Relaxed structures from a DFT study of the reaction As (adatom) + Si (top layer) → As (top layer) + Si (adatom) (incorporation of an adatom) on clean Si(001)-2×1, strained by +3.0% in its plane

They can include metastable forms and reference structures, such as a clean host or a free molecule. Learned potentials proposed many of the starting structures, and made any amorphous part.

A slab (AsH32Si112, net moment 1 μB), relaxed in r2SCAN+rVV10 with the first 64 atoms held:
145
Lattice="15.836 0 0 0 15.836 0 0 0 22.5" pbc="T T F"
H 1.98 0.826 6
H 5.939 0.826 6
H 9.898 0.826 6
H 13.857 0.826 6
H 1.98 3.134 6
H 5.939 3.134 6
H 9.898 3.134 6
H 13.857 3.134 6
H 1.98 4.785 6
H 5.939 4.785 6
H 9.898 4.785 6
H 13.857 4.785 6
H 1.98 7.093 6
H 5.939 7.093 6
H 9.898 7.093 6
H 13.857 7.093 6
H 1.98 8.743 6
H 5.939 8.743 6
H 9.898 8.743 6
H 13.857 8.743 6
H 1.98 11.052 6
H 5.939 11.052 6
H 9.898 11.052 6
H 13.857 11.052 6
H 1.98 12.703 6
H 5.939 12.703 6
H 9.898 12.703 6
H 13.857 12.703 6
H 1.98 15.011 6
H 5.939 15.011 6
H 9.898 15.011 6
H 13.857 15.011 6
Si 1.98 1.98 6.943
Si 5.939 1.98 6.943
Si 9.898 1.98 6.943
Si 13.857 1.98 6.943
Si 1.98 5.939 6.943
Si 5.939 5.939 6.943
Si 9.898 5.939 6.943
Si 13.857 5.939 6.943
Si 1.98 9.898 6.943
Si 5.939 9.898 6.943
Si 9.898 9.898 6.943
Si 13.857 9.898 6.943
Si 1.98 13.857 6.943
Si 5.939 13.857 6.943
Si 9.898 13.857 6.943
Si 13.857 13.857 6.943
Si 0 1.98 8.273
Si 3.959 1.98 8.273
Si 7.918 1.98 8.273
Si 11.877 1.98 8.273
Si 0 5.939 8.273
Si 3.959 5.939 8.273
Si 7.918 5.939 8.273
Si 11.877 5.939 8.273
Si 0 9.898 8.273
Si 3.959 9.898 8.273
Si 7.918 9.898 8.273
Si 11.877 9.898 8.273
Si 0 13.857 8.273
Si 3.959 13.857 8.273
Si 7.918 13.857 8.273
Si 11.877 13.857 8.273
Si 4 -0.001 9.598
Si 7.911 0.01 9.615
Si 11.905 0.009 9.614
Si 15.805 0.006 9.615
Si 15.804 3.948 9.572
Si 3.98 3.959 9.6
Si 7.876 3.958 9.6
Si 11.897 3.958 9.592
Si 3.995 7.921 9.588
Si 7.888 7.918 9.588
Si 11.921 7.914 9.586
Si 15.834 7.926 9.585
Si 3.983 11.876 9.606
Si 7.889 11.87 9.621
Si 11.891 11.873 9.608
Si 15.789 11.871 9.609
Si 1.995 0.009 10.839
Si 1.955 3.957 10.819
Si 9.886 3.963 10.832
Si 2 7.91 10.838
Si 9.906 7.911 10.808
Si 1.964 11.876 10.84
Si 9.916 0.038 10.889
Si 9.899 11.856 10.88
Si 5.951 0.003 11.019
Si 13.849 0.024 11.05
Si 13.865 3.934 10.97
Si 5.922 3.962 11.025
Si 5.937 7.921 10.998
Si 13.889 7.926 10.976
Si 5.927 11.872 11.043
Si 13.827 11.859 11.04
Si 1.968 1.99 12.112
Si 1.965 5.927 12.107
Si 9.844 5.945 12.075
Si 9.905 9.847 12.139
Si 1.993 9.897 12.121
Si 1.994 13.855 12.12
Si 9.893 13.863 12.143
Si 9.911 2.034 12.184
Si 13.927 5.926 12.269
Si 5.913 1.981 12.4
Si 13.85 2.019 12.444
Si 5.901 5.957 12.382
Si 5.935 9.871 12.409
Si 13.82 9.855 12.422
Si 5.938 13.867 12.412
Si 13.841 13.857 12.402
Si 11.833 5.934 13.369
Si 8.005 6.005 13.543
Si 3.825 1.905 13.617
Si 7.996 2.023 13.616
Si 0.122 2.114 13.635
Si 0.103 5.816 13.615
Si 3.821 6.02 13.611
Si 3.841 9.783 13.621
Si 8.048 9.839 13.588
Si 0.096 9.902 13.589
Si 0.103 13.844 13.591
Si 8.032 13.824 13.623
Si 11.76 13.881 13.633
Si 3.843 13.959 13.618
Si 11.761 2.126 13.716
Si 11.729 9.727 13.7
Si 1.019 0.056 14.31
Si 2.925 3.964 14.316
Si 1.015 7.86 14.304
Si 10.88 11.819 14.389
Si 3.143 11.872 14.432
Si 8.713 0.019 14.628
Si 11.004 0.063 14.608
Si 0.853 11.872 14.642
Si 8.629 4.034 14.676
Si 8.641 11.826 14.748
Si 10.996 4.158 14.8
Si 10.915 7.707 14.787
Si 3.238 0.016 14.954
Si 0.695 3.973 15.029
Si 3.233 7.896 14.966
As 8.487 7.893 14.98
Si 12.191 5.977 15.754

A slab (AsH32Si112, net moment 1 μB), relaxed in r2SCAN+rVV10 with the first 64 atoms held:
145
Lattice="15.836 0 0 0 15.836 0 0 0 22.5" pbc="T T F"
H 1.98 0.826 6
H 5.939 0.826 6
H 9.898 0.826 6
H 13.857 0.826 6
H 1.98 3.134 6
H 5.939 3.134 6
H 9.898 3.134 6
H 13.857 3.134 6
H 1.98 4.785 6
H 5.939 4.785 6
H 9.898 4.785 6
H 13.857 4.785 6
H 1.98 7.093 6
H 5.939 7.093 6
H 9.898 7.093 6
H 13.857 7.093 6
H 1.98 8.743 6
H 5.939 8.743 6
H 9.898 8.743 6
H 13.857 8.743 6
H 1.98 11.052 6
H 5.939 11.052 6
H 9.898 11.052 6
H 13.857 11.052 6
H 1.98 12.703 6
H 5.939 12.703 6
H 9.898 12.703 6
H 13.857 12.703 6
H 1.98 15.011 6
H 5.939 15.011 6
H 9.898 15.011 6
H 13.857 15.011 6
Si 1.98 1.98 6.943
Si 5.939 1.98 6.943
Si 9.898 1.98 6.943
Si 13.857 1.98 6.943
Si 1.98 5.939 6.943
Si 5.939 5.939 6.943
Si 9.898 5.939 6.943
Si 13.857 5.939 6.943
Si 1.98 9.898 6.943
Si 5.939 9.898 6.943
Si 9.898 9.898 6.943
Si 13.857 9.898 6.943
Si 1.98 13.857 6.943
Si 5.939 13.857 6.943
Si 9.898 13.857 6.943
Si 13.857 13.857 6.943
Si 0 1.98 8.273
Si 3.959 1.98 8.273
Si 7.918 1.98 8.273
Si 11.877 1.98 8.273
Si 0 5.939 8.273
Si 3.959 5.939 8.273
Si 7.918 5.939 8.273
Si 11.877 5.939 8.273
Si 0 9.898 8.273
Si 3.959 9.898 8.273
Si 7.918 9.898 8.273
Si 11.877 9.898 8.273
Si 0 13.857 8.273
Si 3.959 13.857 8.273
Si 7.918 13.857 8.273
Si 11.877 13.857 8.273
Si 11.892 0 9.605
Si 4.003 3.966 9.612
Si 7.89 3.963 9.612
Si 11.919 3.959 9.597
Si 15.832 3.967 9.616
Si 3.975 7.918 9.59
Si 7.89 7.906 9.571
Si 11.901 7.916 9.587
Si 15.789 7.918 9.597
Si 3.995 11.875 9.6
Si 7.914 11.887 9.584
Si 11.915 11.88 9.592
Si 15.809 11.879 9.598
Si 3.974 15.831 9.611
Si 7.859 15.834 9.606
Si 15.806 15.827 9.621
Si 9.867 0.002 10.832
Si 9.914 3.949 10.838
Si 1.96 7.924 10.831
Si 9.886 7.915 10.809
Si 1.981 11.872 10.84
Si 9.916 11.888 10.836
Si 2.012 3.991 10.877
Si 1.979 15.805 10.883
Si 13.838 -0.001 11.032
Si 13.87 3.954 11.018
Si 5.947 7.887 10.963
Si 13.831 7.915 11.014
Si 5.977 11.903 10.981
Si 13.857 11.886 11.011
Si 5.907 15.83 11.047
Si 5.946 3.97 11.054
Si 2.003 1.98 12.132
Si 9.889 1.974 12.123
Si 9.908 5.945 12.088
Si 1.915 9.895 12.1
Si 9.899 9.889 12.081
Si 9.886 13.864 12.121
Si 2.016 5.988 12.167
Si 6.005 9.884 12.248
Si 1.994 13.81 12.182
Si 5.938 1.981 12.43
Si 13.845 1.982 12.411
Si 13.831 5.936 12.391
Si 5.919 5.972 12.435
Si 13.799 9.9 12.371
Si 5.938 13.836 12.434
Si 13.831 13.853 12.411
Si 3.928 9.882 13.362
Si 8.04 9.841 13.547
Si 0.119 1.929 13.603
Si 8.037 1.88 13.635
Si 3.842 2.068 13.643
Si 11.747 2.066 13.625
Si 11.737 5.835 13.606
Si 0.084 5.993 13.601
Si 8.056 6 13.564
Si 0.037 9.897 13.568
Si 11.722 10.005 13.597
Si 11.737 13.767 13.625
Si 0.091 13.861 13.621
Si 8.036 13.958 13.631
Si 3.834 6.01 13.721
Si 3.86 13.705 13.706
Si 10.858 0 14.313
Si 8.928 3.946 14.315
Si 1.028 3.977 14.336
Si 10.972 7.92 14.34
Si 8.915 11.889 14.301
Si 3.034 15.809 14.407
Si 0.759 7.965 14.694
Si 0.734 11.848 14.659
Si 3.137 8.084 14.79
Si 3.105 11.673 14.799
Si 0.781 15.816 14.763
Si 3.24 4.008 14.905
Si 8.635 0 14.998
Si 11.151 3.957 14.975
As 8.643 7.927 14.959
Si 11.136 11.875 14.974
Si 4.36 9.892 15.74

A slab (AsH32Si112, net moment 1 μB), relaxed in r2SCAN+rVV10 with the first 64 atoms held:
145
Lattice="15.836 0 0 0 15.836 0 0 0 22.5" pbc="T T F"
H 1.98 0.826 6
H 5.939 0.826 6
H 9.898 0.826 6
H 13.857 0.826 6
H 1.98 3.134 6
H 5.939 3.134 6
H 9.898 3.134 6
H 13.857 3.134 6
H 1.98 4.785 6
H 5.939 4.785 6
H 9.898 4.785 6
H 13.857 4.785 6
H 1.98 7.093 6
H 5.939 7.093 6
H 9.898 7.093 6
H 13.857 7.093 6
H 1.98 8.743 6
H 5.939 8.743 6
H 9.898 8.743 6
H 13.857 8.743 6
H 1.98 11.052 6
H 5.939 11.052 6
H 9.898 11.052 6
H 13.857 11.052 6
H 1.98 12.703 6
H 5.939 12.703 6
H 9.898 12.703 6
H 13.857 12.703 6
H 1.98 15.011 6
H 5.939 15.011 6
H 9.898 15.011 6
H 13.857 15.011 6
Si 1.98 1.98 6.943
Si 5.939 1.98 6.943
Si 9.898 1.98 6.943
Si 13.857 1.98 6.943
Si 1.98 5.939 6.943
Si 5.939 5.939 6.943
Si 9.898 5.939 6.943
Si 13.857 5.939 6.943
Si 1.98 9.898 6.943
Si 5.939 9.898 6.943
Si 9.898 9.898 6.943
Si 13.857 9.898 6.943
Si 1.98 13.857 6.943
Si 5.939 13.857 6.943
Si 9.898 13.857 6.943
Si 13.857 13.857 6.943
Si 0 1.98 8.273
Si 3.959 1.98 8.273
Si 7.918 1.98 8.273
Si 11.877 1.98 8.273
Si 0 5.939 8.273
Si 3.959 5.939 8.273
Si 7.918 5.939 8.273
Si 11.877 5.939 8.273
Si 0 9.898 8.273
Si 3.959 9.898 8.273
Si 7.918 9.898 8.273
Si 11.877 9.898 8.273
Si 0 13.857 8.273
Si 3.959 13.857 8.273
Si 7.918 13.857 8.273
Si 11.877 13.857 8.273
Si 7.899 0.001 9.602
Si 3.966 3.969 9.619
Si 7.875 3.96 9.597
Si 11.904 3.962 9.612
Si 15.794 3.964 9.612
Si 4.007 7.918 9.596
Si 7.897 7.916 9.588
Si 11.911 7.906 9.568
Si 15.821 7.918 9.595
Si 3.989 11.877 9.6
Si 7.877 11.878 9.591
Si 11.879 11.889 9.583
Si 15.801 11.877 9.599
Si 3.986 15.827 9.62
Si 11.937 15.833 9.604
Si 15.82 15.83 9.612
Si 9.925 0.002 10.824
Si 9.879 3.96 10.836
Si 2.002 7.923 10.834
Si 9.918 7.915 10.805
Si 1.979 11.871 10.84
Si 9.876 11.879 10.833
Si 1.949 3.993 10.878
Si 1.978 15.805 10.884
Si 5.955 0 11.031
Si 5.929 3.964 11.025
Si 5.961 7.915 11.012
Si 13.847 7.888 10.969
Si 5.942 11.877 11.018
Si 13.819 11.906 10.979
Si 13.85 3.968 11.053
Si 13.886 15.83 11.05
Si 1.953 1.981 12.131
Si 9.899 1.976 12.114
Si 9.889 5.951 12.093
Si 2.047 9.895 12.104
Si 9.899 9.884 12.086
Si 9.902 13.862 12.111
Si 1.948 5.988 12.171
Si 13.793 9.89 12.248
Si 1.961 13.809 12.181
Si 5.944 1.986 12.408
Si 13.855 1.981 12.434
Si 5.976 5.947 12.404
Si 13.881 5.968 12.435
Si 6.008 9.89 12.384
Si 13.854 13.836 12.439
Si 5.958 13.851 12.408
Si 0.033 9.884 13.365
Si 3.836 1.933 13.602
Si 11.746 1.873 13.634
Si 0.116 2.07 13.646
Si 8.039 2.078 13.622
Si 8.088 5.94 13.595
Si 3.881 6 13.605
Si 11.755 5.976 13.588
Si 3.926 9.891 13.57
Si 8.102 9.9 13.586
Si 11.771 9.864 13.571
Si 8.048 13.756 13.621
Si 3.865 13.862 13.621
Si 11.746 13.963 13.63
Si 0.128 6.009 13.721
Si 0.098 13.704 13.71
Si 8.927 0 14.335
Si 10.848 3.938 14.323
Si 2.932 3.984 14.336
Si 10.859 11.895 14.311
Si 0.921 15.81 14.412
Si 10.973 7.925 14.683
Si 3.2 7.966 14.705
Si 3.227 11.846 14.652
Si 0.823 8.084 14.791
Si 0.857 11.673 14.803
Si 3.176 15.818 14.761
Si 0.72 4.009 14.909
Si 8.629 4.005 14.898
Si 8.641 11.828 14.896
Si 11.149 -0.001 14.989
As 8.56 7.923 14.955
Si 15.438 9.891 15.742

A slab (AsH32Si112, net moment 1 μB), relaxed in r2SCAN+rVV10 with the first 64 atoms held:
145
Lattice="15.836 0 0 0 15.836 0 0 0 22.5" pbc="T T F"
H 1.98 0.826 6
H 5.939 0.826 6
H 9.898 0.826 6
H 13.857 0.826 6
H 1.98 3.134 6
H 5.939 3.134 6
H 9.898 3.134 6
H 13.857 3.134 6
H 1.98 4.785 6
H 5.939 4.785 6
H 9.898 4.785 6
H 13.857 4.785 6
H 1.98 7.093 6
H 5.939 7.093 6
H 9.898 7.093 6
H 13.857 7.093 6
H 1.98 8.743 6
H 5.939 8.743 6
H 9.898 8.743 6
H 13.857 8.743 6
H 1.98 11.052 6
H 5.939 11.052 6
H 9.898 11.052 6
H 13.857 11.052 6
H 1.98 12.703 6
H 5.939 12.703 6
H 9.898 12.703 6
H 13.857 12.703 6
H 1.98 15.011 6
H 5.939 15.011 6
H 9.898 15.011 6
H 13.857 15.011 6
Si 1.98 1.98 6.943
Si 5.939 1.98 6.943
Si 9.898 1.98 6.943
Si 13.857 1.98 6.943
Si 1.98 5.939 6.943
Si 5.939 5.939 6.943
Si 9.898 5.939 6.943
Si 13.857 5.939 6.943
Si 1.98 9.898 6.943
Si 5.939 9.898 6.943
Si 9.898 9.898 6.943
Si 13.857 9.898 6.943
Si 1.98 13.857 6.943
Si 5.939 13.857 6.943
Si 9.898 13.857 6.943
Si 13.857 13.857 6.943
Si 0 1.98 8.273
Si 3.959 1.98 8.273
Si 7.918 1.98 8.273
Si 11.877 1.98 8.273
Si 0 5.939 8.273
Si 3.959 5.939 8.273
Si 7.918 5.939 8.273
Si 11.877 5.939 8.273
Si 0 9.898 8.273
Si 3.959 9.898 8.273
Si 7.918 9.898 8.273
Si 11.877 9.898 8.273
Si 0 13.857 8.273
Si 3.959 13.857 8.273
Si 7.918 13.857 8.273
Si 11.877 13.857 8.273
Si 3.997 0.003 9.591
Si 7.89 0.002 9.594
Si 11.907 0.002 9.599
Si 15.831 0.013 9.585
Si 3.982 3.961 9.609
Si 7.895 3.953 9.624
Si 11.892 3.955 9.613
Si 15.775 3.956 9.603
Si 3.996 7.917 9.592
Si 7.904 7.924 9.605
Si 11.92 7.92 9.601
Si 15.808 7.92 9.613
Si 3.981 11.873 9.598
Si 7.872 11.874 9.603
Si 11.897 11.877 9.593
Si 15.817 11.865 9.579
Si 1.998 0.013 10.836
Si 1.949 3.961 10.824
Si 1.996 7.907 10.84
Si 9.922 7.941 10.848
Si 1.97 11.873 10.837
Si 9.885 11.876 10.836
Si 9.894 15.829 10.84
Si 9.903 3.936 10.892
Si 5.94 0.009 11.004
Si 13.887 0.037 10.978
Si 5.932 3.965 11.04
Si 13.826 3.951 11.046
Si 5.944 7.912 11.005
Si 13.854 7.92 11.045
Si 5.918 11.867 11.028
Si 13.869 11.85 10.967
Si 1.967 1.99 12.113
Si 1.973 5.929 12.117
Si 9.91 5.955 12.121
Si 1.995 9.897 12.12
Si 9.919 9.925 12.14
Si 9.828 13.85 12.106
Si 1.983 13.855 12.111
Si 9.912 1.934 12.186
Si 13.908 13.86 12.244
Si 5.915 1.975 12.405
Si 13.85 1.964 12.442
Si 13.857 5.937 12.428
Si 5.941 5.958 12.416
Si 5.934 9.869 12.398
Si 13.823 9.916 12.418
Si 5.89 13.869 12.371
Si 11.837 13.863 13.368
Si 3.823 1.898 13.618
Si 8.001 1.967 13.622
Si 0.118 2.102 13.635
Si 0.121 5.817 13.639
Si 3.837 6.02 13.621
Si 8.068 6.012 13.589
Si 11.75 5.968 13.629
Si 3.846 9.79 13.618
Si 8.047 9.846 13.568
Si 0.098 9.913 13.586
Si 0.083 13.846 13.567
Si 7.956 13.84 13.574
Si 3.825 13.966 13.606
Si 11.765 1.848 13.713
Si 11.736 10.011 13.691
Si 1.014 0.046 14.298
Si 2.938 3.961 14.32
Si 1.021 7.871 14.313
Si 3.135 11.879 14.419
Si 10.995 3.929 14.555
Si 8.72 3.981 14.62
Si 0.844 11.886 14.631
Si 11.016 7.97 14.715
Si 8.632 11.864 14.664
Si 8.647 15.795 14.691
Si 11.001 12.055 14.782
Si 11.022 15.642 14.809
Si 3.233 0.011 14.961
Si 0.71 3.958 15.032
Si 3.241 7.905 14.961
As 8.58 7.943 15
Si 12.254 13.828 15.745

A slab (AsH32Si112, net moment 1 μB), relaxed in r2SCAN+rVV10 with the first 64 atoms held:
145
Lattice="15.836 0 0 0 15.836 0 0 0 22.5" pbc="T T F"
H 1.98 0.826 6
H 5.939 0.826 6
H 9.898 0.826 6
H 13.857 0.826 6
H 1.98 3.134 6
H 5.939 3.134 6
H 9.898 3.134 6
H 13.857 3.134 6
H 1.98 4.785 6
H 5.939 4.785 6
H 9.898 4.785 6
H 13.857 4.785 6
H 1.98 7.093 6
H 5.939 7.093 6
H 9.898 7.093 6
H 13.857 7.093 6
H 1.98 8.743 6
H 5.939 8.743 6
H 9.898 8.743 6
H 13.857 8.743 6
H 1.98 11.052 6
H 5.939 11.052 6
H 9.898 11.052 6
H 13.857 11.052 6
H 1.98 12.703 6
H 5.939 12.703 6
H 9.898 12.703 6
H 13.857 12.703 6
H 1.98 15.011 6
H 5.939 15.011 6
H 9.898 15.011 6
H 13.857 15.011 6
Si 1.98 1.98 6.943
Si 5.939 1.98 6.943
Si 9.898 1.98 6.943
Si 13.857 1.98 6.943
Si 1.98 5.939 6.943
Si 5.939 5.939 6.943
Si 9.898 5.939 6.943
Si 13.857 5.939 6.943
Si 1.98 9.898 6.943
Si 5.939 9.898 6.943
Si 9.898 9.898 6.943
Si 13.857 9.898 6.943
Si 1.98 13.857 6.943
Si 5.939 13.857 6.943
Si 9.898 13.857 6.943
Si 13.857 13.857 6.943
Si 0 1.98 8.273
Si 3.959 1.98 8.273
Si 7.918 1.98 8.273
Si 11.877 1.98 8.273
Si 0 5.939 8.273
Si 3.959 5.939 8.273
Si 7.918 5.939 8.273
Si 11.877 5.939 8.273
Si 0 9.898 8.273
Si 3.959 9.898 8.273
Si 7.918 9.898 8.273
Si 11.877 9.898 8.273
Si 0 13.857 8.273
Si 3.959 13.857 8.273
Si 7.918 13.857 8.273
Si 11.877 13.857 8.273
Si 15.82 0.002 9.603
Si 3.977 3.959 9.605
Si 7.888 3.966 9.612
Si 11.892 3.962 9.61
Si 15.772 3.963 9.603
Si 3.992 7.914 9.585
Si 7.894 7.916 9.591
Si 11.923 7.916 9.593
Si 15.823 7.91 9.593
Si 3.98 11.879 9.6
Si 7.864 11.88 9.594
Si 11.899 11.879 9.596
Si 15.801 11.88 9.595
Si 4.012 15.83 9.605
Si 7.903 15.834 9.604
Si 11.917 15.833 9.607
Si 2.004 0.009 10.839
Si 1.947 3.959 10.823
Si 1.997 7.904 10.835
Si 9.911 7.926 10.818
Si 1.968 11.876 10.838
Si 9.875 11.88 10.812
Si 9.892 3.995 10.87
Si 9.91 15.827 10.856
Si 13.874 0.016 11.026
Si 5.929 3.957 11.029
Si 13.823 3.975 11.05
Si 5.936 7.901 10.989
Si 13.881 7.89 11.001
Si 5.921 11.871 11.029
Si 13.85 11.882 11.009
Si 5.97 15.82 11.035
Si 1.977 1.988 12.114
Si 9.92 1.994 12.131
Si 1.967 5.928 12.114
Si 1.999 9.895 12.112
Si 9.864 9.907 12.059
Si 9.915 13.831 12.129
Si 2.01 13.854 12.117
Si 9.912 5.985 12.153
Si 13.871 9.871 12.335
Si 5.933 1.97 12.404
Si 13.863 1.989 12.426
Si 5.925 5.946 12.396
Si 5.916 9.863 12.364
Si 5.967 13.838 12.437
Si 13.853 13.865 12.394
Si 13.833 5.961 12.451
Si 8.012 9.817 13.515
Si 11.758 9.919 13.475
Si 3.838 1.9 13.619
Si 11.766 1.927 13.636
Si 8.032 2.007 13.603
Si 0.127 2.101 13.637
Si 0.113 5.819 13.636
Si 3.833 6.018 13.613
Si 8.033 6.002 13.575
Si 3.848 9.783 13.605
Si 0.104 9.9 13.574
Si 0.116 13.845 13.585
Si 3.858 13.953 13.623
Si 11.757 13.962 13.614
Si 11.732 6.118 13.713
Si 8.082 13.723 13.681
Si 1.039 0.05 14.312
Si 2.942 3.96 14.319
Si 1.032 7.863 14.308
Si 10.985 4.013 14.421
Si 3.153 11.867 14.429
Si 8.982 15.795 14.352
Si 0.863 11.869 14.629
Si 11.253 11.882 14.63
Si 8.721 4.007 14.653
Si 8.69 11.666 14.841
Si 10.91 8.17 14.906
Si 3.259 0.012 14.963
Si 11.2 0.014 14.955
Si 0.715 3.96 15.027
Si 3.252 7.902 14.96
As 8.463 7.944 14.964
Si 10.263 10.518 16.176

A slab (AsH32Si112, net moment 1 μB), relaxed in r2SCAN+rVV10 with the first 64 atoms held:
145
Lattice="15.836 0 0 0 15.836 0 0 0 22.5" pbc="T T F"
H 1.98 0.826 6
H 5.939 0.826 6
H 9.898 0.826 6
H 13.857 0.826 6
H 1.98 3.134 6
H 5.939 3.134 6
H 9.898 3.134 6
H 13.857 3.134 6
H 1.98 4.785 6
H 5.939 4.785 6
H 9.898 4.785 6
H 13.857 4.785 6
H 1.98 7.093 6
H 5.939 7.093 6
H 9.898 7.093 6
H 13.857 7.093 6
H 1.98 8.743 6
H 5.939 8.743 6
H 9.898 8.743 6
H 13.857 8.743 6
H 1.98 11.052 6
H 5.939 11.052 6
H 9.898 11.052 6
H 13.857 11.052 6
H 1.98 12.703 6
H 5.939 12.703 6
H 9.898 12.703 6
H 13.857 12.703 6
H 1.98 15.011 6
H 5.939 15.011 6
H 9.898 15.011 6
H 13.857 15.011 6
Si 1.98 1.98 6.943
Si 5.939 1.98 6.943
Si 9.898 1.98 6.943
Si 13.857 1.98 6.943
Si 1.98 5.939 6.943
Si 5.939 5.939 6.943
Si 9.898 5.939 6.943
Si 13.857 5.939 6.943
Si 1.98 9.898 6.943
Si 5.939 9.898 6.943
Si 9.898 9.898 6.943
Si 13.857 9.898 6.943
Si 1.98 13.857 6.943
Si 5.939 13.857 6.943
Si 9.898 13.857 6.943
Si 13.857 13.857 6.943
Si 0 1.98 8.273
Si 3.959 1.98 8.273
Si 7.918 1.98 8.273
Si 11.877 1.98 8.273
Si 0 5.939 8.273
Si 3.959 5.939 8.273
Si 7.918 5.939 8.273
Si 11.877 5.939 8.273
Si 0 9.898 8.273
Si 3.959 9.898 8.273
Si 7.918 9.898 8.273
Si 11.877 9.898 8.273
Si 0 13.857 8.273
Si 3.959 13.857 8.273
Si 7.918 13.857 8.273
Si 11.877 13.857 8.273
Si 7.898 0.001 9.591
Si 11.922 0 9.601
Si 3.967 3.973 9.586
Si 7.887 3.962 9.6
Si 11.906 3.963 9.595
Si 15.799 3.963 9.592
Si 4.017 7.915 9.598
Si 7.895 7.913 9.601
Si 11.911 7.908 9.611
Si 15.821 7.918 9.603
Si 3.992 11.877 9.616
Si 7.882 11.878 9.615
Si 11.879 11.882 9.617
Si 15.794 11.875 9.599
Si 3.978 15.825 9.577
Si 15.817 15.834 9.596
Si 9.911 0.008 10.833
Si 1.962 3.973 10.836
Si 9.903 3.962 10.841
Si 2.013 7.919 10.824
Si 1.964 11.866 10.839
Si 1.99 15.834 10.836
Si 9.896 7.884 10.852
Si 9.87 11.896 10.891
Si 13.88 -0.001 11.021
Si 5.911 4.001 10.983
Si 13.854 3.971 11.007
Si 5.962 7.91 11.036
Si 13.872 7.916 11.026
Si 13.839 11.87 11.018
Si 5.924 15.809 10.965
Si 5.944 11.872 11.057
Si 1.974 1.98 12.111
Si 9.961 1.982 12.101
Si 1.993 5.949 12.115
Si 1.989 9.888 12.117
Si 9.878 9.873 12.118
Si 1.964 13.856 12.117
Si 5.882 1.983 12.239
Si 9.879 5.906 12.156
Si 9.862 13.905 12.174
Si 13.904 1.996 12.374
Si 5.952 5.939 12.441
Si 13.875 5.941 12.404
Si 5.947 9.875 12.436
Si 13.862 9.891 12.406
Si 13.872 13.845 12.396
Si 5.965 13.878 12.422
Si 7.951 1.997 13.362
Si 3.875 1.971 13.566
Si 11.83 1.991 13.571
Si 0.134 2.092 13.608
Si 0.134 5.857 13.621
Si 11.77 5.933 13.602
Si 3.846 6.065 13.636
Si 3.841 9.772 13.64
Si 11.747 9.845 13.596
Si 8.066 9.857 13.619
Si 0.125 9.972 13.62
Si 0.119 13.752 13.618
Si 3.856 13.873 13.584
Si 11.784 13.907 13.605
Si 8.058 5.889 13.677
Si 8.032 13.945 13.716
Si 2.95 4.009 14.298
Si 1.024 7.916 14.325
Si 2.937 11.827 14.309
Si 0.822 0.005 14.424
Si 10.877 11.883 14.367
Si 3.112 0.011 14.628
Si 11.112 0.054 14.689
Si 11.113 3.939 14.659
Si 11.007 7.885 14.711
Si 8.734 0.192 14.802
Si 8.743 3.815 14.786
Si 8.651 11.877 14.75
Si 0.731 3.971 14.963
Si 3.25 7.917 15.035
As 8.586 7.886 15.016
Si 0.716 11.861 14.959
Si 7.508 2.012 15.737
